Relaxed structures: I-42d AgGaTe2(110) on P213 FeSi(110)

1 cell of AgGaTe2(110) on 2 of FeSi(110), with [1-1-1] along [1-11]; the film is strained by +3.1% and −1.6% in the plane and −1.0% along its normal. The learned potential PET-MAD placed the film on the substrate, for up to three pairs of terminations. DFT then relaxed up to 6 Å on each side of the interface, with the rest of the substrate held and the rest of the film rigid, and the same atoms of each slab alone.

The interface (10 Ag, 64 Fe, 10 Ga, 64 Si and 20 Te atoms), relaxed in r2SCAN+rVV10:
168
Lattice="4.3987 6.2207 0 -4.3987 6.2207 0 0 0 60.48" pbc="T T F"
Si -1.744 6.091 7.261
Si 2.655 6.091 7.261
Fe 0.466 5.555 7.835
Fe 0.466 11.775 7.835
Si 1.746 3.683 7.856
Si 1.746 9.903 7.856
Fe -0.473 3.19 8.487
Fe -0.473 9.41 8.487
Fe -2.67 7.746 8.646
Fe 1.729 7.746 8.646
Si -0.42 1.023 9.172
Si -0.42 7.244 9.172
Fe -1.699 5.338 9.395
Fe 2.7 5.338 9.395
Si 0.408 4.687 9.922
Si 0.408 10.908 9.922
Si -1.794 3.083 10.295
Si -1.794 9.303 10.295
Fe 0.481 2.402 10.862
Si -2.598 6.806 10.868
Si 1.801 6.806 10.868
Fe 0.481 8.622 10.862
Fe -0.491 6.226 11.577
Fe 3.907 6.226 11.577
Fe -2.691 4.657 11.744
Fe 1.708 4.657 11.744
Si -0.405 4.094 12.424
Fe -1.707 8.473 12.42
Fe 2.692 8.473 12.42
Si -0.405 10.314 12.424
Si 0.401 1.555 12.984
Si 0.401 7.776 12.984
Si -1.798 6.221 13.404
Si 2.601 6.221 13.404
Si -2.601 3.678 13.972
Si 1.798 3.678 13.972
Fe -3.902 5.518 13.972
Fe 0.497 5.518 13.972
Fe -0.497 3.11 14.674
Fe -0.497 9.331 14.674
Fe -2.696 7.776 14.825
Fe 1.703 7.776 14.825
Si -0.401 0.988 15.527
Fe -1.703 5.368 15.527
Fe 2.696 5.368 15.527
Si -0.401 7.208 15.527
Si 0.401 4.665 16.094
Si 0.401 10.886 16.094
Si -1.798 3.11 16.514
Si -1.798 9.331 16.514
Fe 0.497 2.408 17.082
Si -2.601 6.788 17.082
Si 1.798 6.788 17.082
Fe 0.497 8.629 17.082
Fe -0.497 6.221 17.784
Fe 3.902 6.221 17.784
Fe -2.696 4.666 17.935
Fe 1.703 4.665 17.935
Si -0.401 4.098 18.637
Fe -1.703 8.478 18.637
Fe 2.696 8.478 18.637
Si -0.401 10.319 18.637
Si 0.401 1.555 19.205
Si 0.401 7.776 19.205
Si -1.798 6.221 19.625
Si 2.601 6.221 19.625
Si -2.601 3.678 20.192
Si 1.798 3.678 20.192
Fe -3.902 5.518 20.192
Fe 0.497 5.518 20.192
Fe -0.497 3.11 20.895
Fe -0.497 9.331 20.895
Fe -2.696 7.776 21.045
Fe 1.703 7.776 21.045
Si -0.401 0.988 21.748
Fe -1.703 5.368 21.748
Fe 2.696 5.368 21.748
Si -0.401 7.208 21.748
Si 0.401 4.665 22.315
Si 0.401 10.886 22.315
Si -1.798 3.11 22.735
Si -1.798 9.331 22.735
Fe 0.497 2.408 23.303
Si -2.601 6.788 23.303
Si 1.798 6.788 23.303
Fe 0.497 8.629 23.303
Fe -0.497 6.221 24.005
Fe 3.902 6.221 24.005
Fe -2.696 4.666 24.155
Fe 1.703 4.665 24.155
Si -0.401 4.098 24.858
Fe -1.703 8.478 24.858
Fe 2.696 8.478 24.858
Si -0.401 10.319 24.858
Si 0.401 1.555 25.425
Si 0.401 7.776 25.425
Si -1.798 6.221 25.845
Si 2.601 6.221 25.845
Si 1.798 3.675 26.415
Fe -3.902 5.517 26.407
Fe 0.496 5.517 26.406
Si 1.796 9.896 26.415
Fe -0.493 3.112 27.11
Fe -0.496 9.332 27.108
Fe -2.693 7.77 27.262
Fe 1.704 7.772 27.264
Si -0.396 0.972 27.969
Fe -1.706 5.364 27.96
Fe 2.68 5.364 27.954
Si -0.398 7.195 27.96
Si 0.415 4.688 28.531
Si 0.402 10.911 28.534
Si -1.802 3.09 28.928
Si -1.789 9.308 28.943
Fe 0.508 2.429 29.485
Fe 0.483 8.636 29.486
Si -2.612 6.765 29.562
Si 1.81 6.776 29.585
Fe -0.476 6.228 30.218
Fe 3.925 6.237 30.173
Fe -2.663 4.615 30.347
Fe 1.753 4.617 30.366
Si -0.364 4.107 30.954
Si -0.385 10.35 30.988
Fe -1.708 8.468 31.14
Fe 2.687 8.542 31.096
Si 0.402 1.551 31.562
Si 0.481 7.788 31.565
Ga -1.597 6.321 32.314
Ag 2.654 6.337 32.587
Te -2.739 3.888 32.898
Te 1.695 3.719 33.054
Te -0.484 6.726 34.837
Te -0.167 0.48 35.073
Ag 1.868 8.104 35.113
Ga -2.457 8.352 35.245
Ag -0.501 5.303 37.196
Te 1.83 3.772 37.261
Te 1.71 9.853 37.301
Ga -0.392 11.464 37.256
Te 3.96 6.794 39.383
Te -0.288 6.786 39.531
Ag -2.56 8.353 39.467
Ga 1.833 8.354 39.461
Te -2.489 3.676 41.601
Te 1.757 3.683 41.749
Ga -0.37 5.245 41.672
Ag -0.364 11.459 41.665
Te -0.438 6.794 43.807
Ga -2.565 8.354 43.884
Ag 1.838 8.353 43.89
Te -0.288 0.565 43.954
Te 1.91 3.676 46.025
Ag -0.364 5.238 46.089
Ga -0.37 11.465 46.096
Te 1.757 9.904 46.173
Te 3.96 6.794 48.23
Ag -2.56 8.353 48.314
Ga 1.833 8.354 48.308
Te -0.288 6.786 48.378
Te -2.537 3.752 50.387
Ga -0.318 5.168 50.491
Te 1.897 3.725 50.593
Ag -0.307 11.81 50.753
Ga -2.67 7.839 52.119
Ag 2.034 7.824 52.052
Te -0.429 6.623 52.666
Te -0.206 0.513 53.273

The strained slab of I-42d AgGaTe2(110) alone (10 Ag, 10 Ga and 20 Te atoms), relaxed in r2SCAN+rVV10:
40
Lattice="4.3987 6.2207 0 -4.3987 6.2207 0 0 0 34.56" pbc="T T F"
Te -2.372 3.63 6.777
Te 1.813 3.486 7.425
Ga -0.442 4.691 7.969
Ag -0.127 10.891 8.024
Ag 1.924 8.715 9.283
Te -0.253 6.802 9.469
Ga -2.477 8.231 9.574
Te -0.309 0.602 9.677
Te 1.952 3.606 11.684
Ag -0.308 5.209 11.745
Te 1.776 9.886 11.825
Ga -0.365 11.448 11.769
Te 3.982 6.766 13.9
Te -0.266 6.757 14.047
Ag -2.538 8.324 13.983
Ga 1.855 8.325 13.977
Te -2.467 3.647 16.118
Ga -0.348 5.216 16.189
Ag -0.342 11.43 16.182
Te 1.779 3.655 16.265
Te -0.416 6.766 18.323
Ga -2.543 8.325 18.401
Ag 1.86 8.324 18.407
Te -0.266 0.537 18.471
Te 1.932 3.647 20.541
Ag -0.342 5.21 20.605
Ga -0.348 11.437 20.612
Te 1.779 9.875 20.689
Te 3.982 6.766 22.747
Ag -2.538 8.324 22.83
Ga 1.855 8.325 22.824
Te -0.266 6.757 22.894
Te -2.515 3.723 24.904
Ga -0.296 5.139 25.007
Te 1.919 3.696 25.109
Ag -0.285 11.781 25.27
Ga -2.648 7.81 26.636
Ag 2.056 7.795 26.569
Te -0.407 6.594 27.183
Te -0.184 0.484 27.79
